Relaxed structures: F-43m SiGe(110) on Fm-3m AgCl(110)

1 cell of SiGe(110) on 1 of AgCl(110), with [1-10] along [1-10]; the film is strained by −0.5% and −0.5% in the plane and +0.4% along its normal. The learned potential PET-MAD placed the film on the substrate, for up to three pairs of terminations. DFT then relaxed up to 6 Å on each side of the interface, with the rest of the substrate held and the rest of the film rigid, and the same atoms of each slab alone.

The interface (Ag12Cl12Ge12H2Si12), relaxed in r2SCAN+rVV10:
50
Lattice="3.8906 0 0 0 5.5021 0 0 0 60.48" pbc="T T F"
Cl 1.954 0.021 6.913
Ag 1.941 2.767 7.236
Ag 0.01 0.017 8.804
Cl 3.887 2.77 9.035
Cl 1.954 0.006 10.888
Ag 1.94 2.75 10.978
Ag 0 0 12.877
Cl 0 2.751 12.877
Cl 1.945 0 14.822
Ag 1.945 2.751 14.822
Ag 0 0 16.768
Cl 0 2.751 16.768
Cl 1.945 0 18.713
Ag 1.945 2.751 18.713
Ag 0 0 20.658
Cl 0 2.751 20.658
Cl 1.945 0 22.604
Ag 1.945 2.751 22.604
Ag 0.001 5.194 24.44
Cl 3.889 2.462 24.66
Cl 1.947 5.09 26.269
Ag 1.937 2.439 26.712
Ag 1.957 0.392 28.583
Cl 0.008 3.828 28.95
Ge 1.954 1.537 30.725
Si 0.009 2.858 30.889
Si 1.954 0.231 32.715
Ge 0.008 4.369 32.728
Ge 1.954 1.589 34.682
Si 0.008 2.969 34.676
Si 1.954 0.22 36.642
Ge 0.008 4.34 36.641
Ge 1.953 1.589 38.604
Si 0.009 2.971 38.604
Si 1.954 0.22 40.567
Ge 0.008 4.34 40.567
Ge 1.953 1.589 42.529
Si 0.009 2.971 42.53
Si 1.954 0.22 44.492
Ge 0.008 4.34 44.492
Ge 1.953 1.589 46.455
Si 0.009 2.971 46.455
Si 1.956 0.222 48.415
Ge 0.011 4.342 48.414
Ge 1.958 1.591 50.375
Si 0.013 2.974 50.377
Si 1.959 0.217 52.32
Ge 0.013 4.367 52.304
H 1.957 1.103 53.521
H 0.017 3.464 53.55

The strained slab of F-43m SiGe(110) alone (Ge12H2Si12), relaxed in r2SCAN+rVV10:
26
Lattice="3.8906 0 0 0 5.5021 0 0 0 38.4" pbc="T T F"
Ge 1.955 1.336 7.655
Si 0.01 2.525 8.417
Si 1.955 0.233 9.855
Ge 0.009 4.344 9.919
Ge 1.951 1.554 11.866
Si 0.005 2.947 11.897
Si 1.948 0.204 13.853
Ge 0.001 4.324 13.853
Ge 1.946 1.573 15.815
Si 0.002 2.955 15.816
Si 1.948 0.204 17.778
Ge 0.001 4.324 17.778
Ge 1.946 1.573 19.741
Si 0.002 2.955 19.741
Si 1.948 0.204 21.704
Ge 0.001 4.324 21.703
Ge 1.946 1.573 23.666
Si 0.002 2.955 23.666
Si 1.949 0.206 25.626
Ge 0.004 4.326 25.626
Ge 1.951 1.575 27.587
Si 0.006 2.958 27.588
Si 1.952 0.201 29.532
Ge 0.006 4.351 29.515
H 1.95 1.087 30.733
H 0.01 3.447 30.761
